Relaxed structures: P63mc AlN(11-20) on Fm-3m MgS(100)

1 cell of AlN(11-20) on 2 of MgS(100), with [1-100] along [001]; the film is strained by +4.2% and −3.6% in the plane and +0.3% along its normal. The learned potential PET-MAD placed the film on the substrate, for up to three pairs of terminations. DFT then relaxed up to 6 Å on each side of the interface, with the rest of the substrate held and the rest of the film rigid, and the same atoms of each slab alone.

The interface (24 Al, 14 Mg, 24 N and 14 S atoms), relaxed in r2SCAN+rVV10:
76
Lattice="3.6629 3.6629 0 -3.6629 3.6629 0 0 0 48" pbc="T T F"
S -1.833 5.491 6.621
S 1.83 5.491 6.621
Mg -0.003 3.662 6.805
Mg 3.66 3.662 6.805
Mg 1.831 1.831 9.233
Mg 1.831 5.494 9.233
S -0.001 3.66 9.312
S -0.001 7.323 9.312
Mg 0 0 11.876
S -1.831 1.832 11.876
S 1.831 1.831 11.876
Mg 0 3.663 11.876
S 0 0 14.466
Mg -1.831 1.831 14.466
Mg 1.831 1.831 14.466
S 0 3.663 14.466
Mg 0 0 17.057
S -1.831 1.831 17.057
S 1.831 1.831 17.057
Mg 0 3.663 17.057
Mg -1.835 1.841 19.622
Mg 1.825 1.837 19.622
S 0.004 3.671 19.655
S 3.657 3.661 19.655
S -1.749 1.849 22.203
S -1.844 5.416 22.204
Mg -3.646 3.665 22.326
Mg 0.003 3.65 22.327
Al 1.849 2.535 24.427
N 0.463 3.77 24.358
Al 1.133 5.483 24.428
N -0.101 6.868 24.358
Al 0.012 0.615 25.865
N -1.375 1.955 25.882
Al -0.61 3.657 25.866
N -1.949 5.043 25.881
Al 1.834 2.444 27.447
N 0.448 3.792 27.439
Al 1.224 5.498 27.448
N -0.123 6.883 27.439
Al 0 0.608 28.998
N -1.377 1.963 28.999
Al -0.602 3.669 28.999
N -1.957 5.046 28.998
Al 1.83 2.439 30.556
N 0.456 3.796 30.558
Al 1.229 5.502 30.558
N -0.129 6.876 30.556
Al -0.002 0.608 32.112
N -1.375 1.965 32.114
Al -0.602 3.671 32.114
N -1.96 5.045 32.112
Al 1.83 2.439 33.668
N 0.456 3.796 33.67
Al 1.229 5.502 33.67
N -0.129 6.876 33.668
Al -0.002 0.608 35.224
N -1.375 1.965 35.226
Al -0.602 3.671 35.226
N -1.96 5.045 35.224
Al 1.831 2.442 36.775
N 0.458 3.795 36.778
Al 1.227 5.501 36.776
N -0.126 6.874 36.777
Al 0.002 0.613 38.314
N -1.383 1.961 38.334
Al -0.607 3.667 38.315
N -1.954 5.052 38.333
Al 1.85 2.44 39.926
N 0.466 3.789 39.892
Al 1.229 5.483 39.927
N -0.119 6.866 39.892
Al 0.035 0.794 41.249
Al -0.788 3.635 41.249
N -1.328 1.935 41.413
N -1.929 5 41.413

The strained slab of P63mc AlN(11-20) alone (24 Al and 24 N atoms), relaxed in r2SCAN+rVV10:
48
Lattice="3.6629 3.6629 0 -3.6629 3.6629 0 0 0 30.24" pbc="T T F"
N 0.498 3.769 6.576
N -0.099 6.835 6.575
Al 1.865 2.624 6.74
Al 1.046 5.468 6.74
Al 0.02 0.607 8.068
N -1.367 1.955 8.107
Al -0.6 3.651 8.068
N -1.948 5.037 8.107
Al 1.836 2.442 9.682
N 0.448 3.791 9.668
Al 1.228 5.497 9.683
N -0.121 6.885 9.668
Al 0.001 0.608 11.226
N -1.375 1.963 11.231
Al -0.6 3.669 11.227
N -1.956 5.045 11.23
Al 1.831 2.439 12.785
N 0.458 3.796 12.787
Al 1.231 5.502 12.787
N -0.127 6.876 12.785
Al 0 0.607 14.341
N -1.374 1.965 14.343
Al -0.601 3.671 14.343
N -1.959 5.044 14.341
Al 1.831 2.439 15.897
N 0.458 3.796 15.899
Al 1.231 5.502 15.899
N -0.127 6.876 15.897
Al 0 0.607 17.453
N -1.374 1.965 17.455
Al -0.601 3.671 17.456
N -1.959 5.044 17.453
Al 1.832 2.442 19.004
N 0.46 3.795 19.007
Al 1.228 5.501 19.005
N -0.125 6.874 19.006
Al 0.004 0.613 20.543
Al -0.605 3.667 20.544
N -1.381 1.961 20.563
N -1.953 5.052 20.562
N 0.467 3.788 22.121
N -0.118 6.866 22.121
Al 1.851 2.44 22.155
Al 1.231 5.483 22.156
Al 0.037 0.794 23.478
Al -0.787 3.635 23.478
N -1.327 1.935 23.642
N -1.927 5 23.642
